Relaxed structures from a DFT study of these cases:
- Rh (Fm-3m)
- pseudomorphic Rh on Ag(110)

They can include metastable forms and reference structures, such as a clean host or a free molecule. Learned potentials proposed many of the starting structures, and made any amorphous part.

Whole layers (Ag11Rh, net moment 1.1 μB), relaxed in r2SCAN+rVV10 with the first 3 atoms held:
12
Lattice="2.8829 0 0 0 4.077 0 0 0 36.4" pbc="T T F"
Ag 0 0 2
Ag 1.441 2.038 3.441
Ag 0 0 4.883
Ag 1.441 2.038 6.326
Ag 0 0 7.763
Ag 1.441 2.038 9.212
Ag 0 0 10.646
Ag 1.441 2.038 12.095
Ag 0 0 13.533
Ag 1.441 2.038 14.942
Ag 0 0 16.516
Rh 1.441 2.038 17.635

Whole layers (Ag11Rh, net moment 0.9 μB), relaxed in PBEsol with the first 3 atoms held:
12
Lattice="2.8668 0 0 0 4.0542 0 0 0 36.1965" pbc="T T F"
Ag 0 0 1.989
Ag 1.433 2.027 3.422
Ag 0 0 4.856
Ag 1.433 2.027 6.288
Ag 0 0 7.717
Ag 1.433 2.027 9.155
Ag 0 0 10.581
Ag 1.433 2.027 12.02
Ag 0 0 13.45
Ag 1.433 2.027 14.847
Ag 0 0 16.408
Rh 1.433 2.027 17.512

Whole layers (Ag11Rh, net moment 0.9 μB), relaxed in rev-vdW-DF2 with the first 3 atoms held:
12
Lattice="2.9051 0 0 0 4.1085 0 0 0 36.6814" pbc="T T F"
Ag 0 0 2.015
Ag 1.453 2.054 3.468
Ag 0 0 4.921
Ag 1.453 2.054 6.374
Ag 0 0 7.822
Ag 1.453 2.054 9.281
Ag 0 0 10.727
Ag 1.453 2.054 12.187
Ag 0 0 13.635
Ag 1.453 2.054 15.053
Ag 0 0 16.637
Rh 1.453 2.054 17.749

Whole layers (Ag11Rh, net moment 1 μB), relaxed in RPBE with the first 3 atoms held:
12
Lattice="2.9775 0 0 0 4.2109 0 0 0 37.5954" pbc="T T F"
Ag 0 0 2.066
Ag 1.489 2.105 3.554
Ag 0 0 5.043
Ag 1.489 2.105 6.533
Ag 0 0 8.015
Ag 1.489 2.105 9.513
Ag 0 0 10.99
Ag 1.489 2.105 12.492
Ag 0 0 13.97
Ag 1.489 2.105 15.427
Ag 0 0 17.083
Rh 1.489 2.105 18.158

Whole layers (Ag11Rh2), relaxed in PBEsol with the first 3 atoms held:
13
Lattice="2.8668 0 0 0 4.0542 0 0 0 36.1965" pbc="T T F"
Ag 0 0 1.989
Ag 1.433 2.027 3.422
Ag 0 0 4.856
Ag 1.432 2.027 6.288
Ag 2.864 0 7.727
Ag 1.429 2.027 9.157
Ag 2.861 0 10.596
Ag 1.426 2.027 12.034
Ag 2.858 0 13.454
Ag 1.422 2.027 14.927
Ag 2.855 0 16.241
Rh 1.416 2.027 17.932
Rh 2.848 0 18.826

Whole layers (Ag11Rh2), relaxed in rev-vdW-DF2 with the first 3 atoms held:
13
Lattice="2.9051 0 0 0 4.1085 0 0 0 36.6814" pbc="T T F"
Ag 0 0 2.015
Ag 1.453 2.054 3.468
Ag 0 0 4.921
Ag 1.453 2.054 6.374
Ag 0 0 7.832
Ag 1.452 2.054 9.284
Ag 0 0 10.743
Ag 1.452 2.054 12.201
Ag 2.905 0 13.639
Ag 1.452 2.054 15.137
Ag 0 0 16.46
Rh 1.452 2.054 18.178
Rh 0 0 19.072

Whole layers (Ag11Rh2, net moment 0.6 μB), relaxed in RPBE with the first 3 atoms held:
13
Lattice="2.9775 0 0 0 4.2109 0 0 0 37.5954" pbc="T T F"
Ag 0 0 2.066
Ag 1.489 2.105 3.554
Ag 0 0 5.043
Ag 1.488 2.105 6.533
Ag 2.977 0 8.029
Ag 1.488 2.105 9.517
Ag 2.976 0 11.014
Ag 1.487 2.105 12.51
Ag 2.976 0 13.985
Ag 1.487 2.105 15.523
Ag 2.976 0 16.873
Rh 1.484 2.105 18.635
Rh 2.972 0 19.517

Whole layers (Ag11Rh2, net moment 2 μB), relaxed in r2SCAN+rVV10 with the first 3 atoms held:
13
Lattice="2.8829 0 0 0 4.077 0 0 0 36.4" pbc="T T F"
Ag 0 0 2
Ag 1.441 2.038 3.441
Ag 0 0 4.883
Ag 1.441 2.038 6.326
Ag 0 0 7.772
Ag 1.441 2.038 9.211
Ag 0 0 10.659
Ag 1.441 2.038 12.097
Ag 0 0 13.547
Ag 1.441 2.038 14.968
Ag 0 0 16.429
Rh 1.441 2.038 17.767
Rh 1.441 0 18.996

Whole layers (Ag11Rh2), relaxed in r2SCAN+rVV10 with the first 3 atoms held:
13
Lattice="2.8829 0 0 0 4.077 0 0 0 36.4" pbc="T T F"
Ag 0 0 2
Ag 1.441 2.038 3.441
Ag 0 0 4.883
Ag 1.441 2.038 6.327
Ag 0 0 7.775
Ag 1.441 2.038 9.215
Ag 0 0 10.665
Ag 1.441 2.038 12.111
Ag 0 0 13.54
Ag 1.441 2.038 15.038
Ag 0 0 16.338
Rh 0 2.038 18.115
Rh 1.441 0 18.82

Whole layers (Ag11Rh2, net moment 1.8 μB), relaxed in r2SCAN+rVV10 with the first 3 atoms held:
13
Lattice="2.8829 0 0 0 4.077 0 0 0 36.4" pbc="T T F"
Ag 0 0 2
Ag 1.441 2.038 3.441
Ag 0 0 4.883
Ag 1.441 2.038 6.324
Ag 0 0 7.772
Ag 1.441 2.038 9.21
Ag 0 0 10.657
Ag 1.441 2.038 12.102
Ag 0 0 13.521
Ag 1.441 2.038 15.032
Ag 0 0 16.304
Rh 0 2.038 18.042
Rh 0 0 19.19

Whole layers (Ag11Rh2, net moment 2 μB), relaxed in r2SCAN+rVV10 with the first 3 atoms held:
13
Lattice="2.8829 0 0 0 4.077 0 0 0 36.4" pbc="T T F"
Ag 0 0 2
Ag 1.441 2.038 3.441
Ag 0 0 4.883
Ag 1.439 2.038 6.325
Ag 2.879 0 7.773
Ag 1.436 2.039 9.212
Ag 2.876 0 10.66
Ag 1.433 2.039 12.105
Ag 2.873 0 13.534
Ag 1.429 2.038 15.013
Ag 2.869 0 16.346
Rh 1.422 2.038 17.982
Rh 2.862 0 18.949

Whole layers (Ag11Rh3, net moment 1 μB), relaxed in PBEsol with the first 3 atoms held:
14
Lattice="2.8668 0 0 0 4.0542 0 0 0 36.1965" pbc="T T F"
Ag 0 0 1.989
Ag 1.433 2.027 3.422
Ag 0 0 4.856
Ag 1.433 2.027 6.286
Ag 2.866 0 7.723
Ag 1.433 2.027 9.151
Ag 2.866 0 10.591
Ag 1.432 2.027 12.02
Ag 2.866 0 13.455
Ag 1.432 2.027 14.887
Ag 2.865 0 16.308
Rh 1.431 2.027 17.702
Rh 2.861 0 19.054
Rh 1.425 2.027 20.115

Whole layers (Ag11Rh3, net moment 1.3 μB), relaxed in rev-vdW-DF2 with the first 3 atoms held:
14
Lattice="2.9051 0 0 0 4.1085 0 0 0 36.6814" pbc="T T F"
Ag 0 0 2.016
Ag 1.453 2.054 3.468
Ag 0 0 4.921
Ag 1.452 2.054 6.372
Ag 2.904 0 7.828
Ag 1.451 2.054 9.277
Ag 2.904 0 10.735
Ag 1.451 2.054 12.185
Ag 2.903 0 13.639
Ag 1.45 2.054 15.091
Ag 2.902 0 16.529
Rh 1.449 2.054 17.936
Rh 2.901 0 19.3
Rh 1.449 2.054 20.369

Whole layers (Ag11Rh3, net moment 2.3 μB), relaxed in RPBE with the first 3 atoms held:
14
Lattice="2.9775 0 0 0 4.2109 0 0 0 37.5954" pbc="T T F"
Ag 0 0 2.066
Ag 1.489 2.105 3.554
Ag 0 0 5.043
Ag 1.488 2.105 6.533
Ag 2.976 0 8.024
Ag 1.487 2.105 9.511
Ag 2.975 0 11.006
Ag 1.486 2.105 12.495
Ag 2.974 0 13.985
Ag 1.484 2.105 15.475
Ag 2.97 0 16.953
Rh 1.48 2.105 18.367
Rh 2.97 0 19.773
Rh 1.481 2.105 20.818

Whole layers (Ag11Rh3, net moment 2.1 μB), relaxed in r2SCAN+rVV10 with the first 3 atoms held:
14
Lattice="2.8829 0 0 0 4.077 0 0 0 36.4" pbc="T T F"
Ag 0 0 2
Ag 1.441 2.038 3.441
Ag 0 0 4.883
Ag 1.442 2.038 6.325
Ag 0 0 7.769
Ag 1.442 2.038 9.21
Ag 0 0 10.652
Ag 1.442 2.038 12.103
Ag 0.001 0 13.521
Ag 1.442 2.038 15.016
Ag 0.001 0 16.338
Rh 1.442 2.038 17.957
Rh 0.001 0 18.979
Rh 0.001 2.038 20.278

Whole layers (Ag11Rh3, net moment 2.5 μB), relaxed in r2SCAN+rVV10 with the first 3 atoms held:
14
Lattice="2.8829 0 0 0 4.077 0 0 0 36.4" pbc="T T F"
Ag 0 0 2
Ag 1.441 2.038 3.441
Ag 0 0 4.883
Ag 1.442 2.038 6.326
Ag 0.001 0 7.769
Ag 1.442 2.038 9.209
Ag 0.001 0 10.655
Ag 1.442 2.038 12.092
Ag 0.001 0 13.541
Ag 1.442 2.038 14.955
Ag 0 0 16.451
Rh 1.442 2.038 17.702
Rh 1.44 0 19.222
Rh 2.882 2.038 19.947

Whole layers (Ag11Rh3, net moment 2.9 μB), relaxed in r2SCAN+rVV10 with the first 3 atoms held:
14
Lattice="2.8829 0 0 0 4.077 0 0 0 36.4" pbc="T T F"
Ag 0 0 2
Ag 1.441 2.038 3.441
Ag 0 0 4.883
Ag 1.441 2.038 6.325
Ag 0 0 7.766
Ag 1.441 2.038 9.209
Ag 0 0 10.652
Ag 1.441 2.038 12.092
Ag 0 0 13.538
Ag 1.441 2.038 14.955
Ag 0 0 16.437
Rh 1.441 2.038 17.717
Rh 1.441 0 19.125
Rh 1.441 2.038 20.448

Whole layers (Ag11Rh3, net moment 2.1 μB), relaxed in r2SCAN+rVV10 with the first 3 atoms held:
14
Lattice="2.8829 0 0 0 4.077 0 0 0 36.4" pbc="T T F"
Ag 0 0 2
Ag 1.441 2.038 3.441
Ag 0 0 4.883
Ag 1.441 2.038 6.326
Ag 0 0 7.773
Ag 1.441 2.038 9.214
Ag 0 0 10.658
Ag 1.441 2.038 12.11
Ag 0 0 13.524
Ag 1.441 2.038 15.046
Ag 0 0 16.319
Rh 0 2.038 18.062
Rh 1.441 0 18.869
Rh 1.441 2.038 20.263

Whole layers (Ag11Rh3, net moment 3.5 μB), relaxed in r2SCAN+rVV10 with the first 3 atoms held:
14
Lattice="2.8829 0 0 0 4.077 0 0 0 36.4" pbc="T T F"
Ag 0 0 2
Ag 1.441 2.038 3.441
Ag 0 0 4.883
Ag 1.441 2.038 6.326
Ag 0 0 7.771
Ag 1.441 2.038 9.211
Ag 2.883 0 10.658
Ag 1.441 2.038 12.098
Ag 2.882 0 13.541
Ag 1.441 2.038 14.977
Ag 0 0 16.412
Rh 1.442 2.038 17.796
Rh 0.001 0 19.19
Rh 1.443 2.038 20.239

Whole layers (Ag11Rh3), relaxed in r2SCAN+rVV10 with the first 3 atoms held:
14
Lattice="2.8829 0 0 0 4.077 0 0 0 36.4" pbc="T T F"
Ag 0 0 2
Ag 1.441 2.038 3.441
Ag 0 0 4.883
Ag 1.441 2.038 6.325
Ag 0 0 7.767
Ag 1.441 2.038 9.208
Ag 0 0 10.648
Ag 1.441 2.038 12.101
Ag 0 0 13.506
Ag 1.441 2.038 15.046
Ag 0 0 16.288
Rh 0 2.038 17.918
Rh 0 0 19.399
Rh 1.441 2.038 20.035

Whole layers (Ag11Rh3, net moment 2.7 μB), relaxed in r2SCAN+rVV10 with the first 3 atoms held:
14
Lattice="2.8829 0 0 0 4.077 0 0 0 36.4" pbc="T T F"
Ag 0 0 2
Ag 1.441 2.038 3.441
Ag 0 0 4.883
Ag 1.441 2.038 6.324
Ag 0 0 7.767
Ag 1.441 2.038 9.21
Ag 0 0 10.648
Ag 1.441 2.038 12.102
Ag 0 0 13.505
Ag 1.441 2.038 15.042
Ag 0 0 16.28
Rh 0 2.038 17.948
Rh 0 0 19.298
Rh 0 2.038 20.587

Whole layers (Ag11Rh, net moment 0.8 μB), relaxed in r2SCAN+rVV10 with the first 3 atoms held:
12
Lattice="2.8829 0 0 0 4.077 0 0 0 36.4" pbc="T T F"
Ag 0 0 2
Ag 1.441 2.038 3.441
Ag 0 0 4.883
Ag 1.441 2.038 6.325
Ag 0 0 7.774
Ag 1.441 2.038 9.213
Ag 0 0 10.663
Ag 1.441 2.038 12.098
Ag 0 0 13.549
Ag 1.441 2.038 14.962
Rh 0 0 16.376
Ag 1.441 2.038 17.689

Whole layers (Ag11Rh, net moment 0.5 μB), relaxed in PBEsol with the first 3 atoms held:
12
Lattice="2.8668 0 0 0 4.0542 0 0 0 36.1965" pbc="T T F"
Ag 0 0 1.989
Ag 1.433 2.027 3.422
Ag 0 0 4.856
Ag 1.433 2.027 6.286
Ag 0 0 7.724
Ag 1.433 2.027 9.154
Ag 0 0 10.593
Ag 1.433 2.027 12.018
Ag 0 0 13.459
Ag 1.433 2.027 14.859
Rh 0 0 16.266
Ag 1.433 2.027 17.558

Whole layers (Ag11Rh, net moment 0.5 μB), relaxed in rev-vdW-DF2 with the first 3 atoms held:
12
Lattice="2.9051 0 0 0 4.1085 0 0 0 36.6814" pbc="T T F"
Ag 0 0 2.015
Ag 1.453 2.054 3.468
Ag 0 0 4.921
Ag 1.453 2.054 6.372
Ag 0 0 7.831
Ag 1.453 2.054 9.281
Ag 0 0 10.742
Ag 1.453 2.054 12.186
Ag 0 0 13.649
Ag 1.453 2.054 15.069
Rh 0 0 16.483
Ag 1.453 2.054 17.807

Whole layers (Ag11Rh, net moment 0.7 μB), relaxed in RPBE with the first 3 atoms held:
12
Lattice="2.9775 0 0 0 4.2109 0 0 0 37.5954" pbc="T T F"
Ag 0 0 2.066
Ag 1.489 2.105 3.554
Ag 0 0 5.043
Ag 1.489 2.105 6.53
Ag 0 0 8.027
Ag 1.489 2.105 9.512
Ag 0 0 11.012
Ag 1.489 2.105 12.49
Ag 0 0 13.995
Ag 1.489 2.105 15.446
Rh 0 0 16.874
Ag 1.489 2.105 18.228
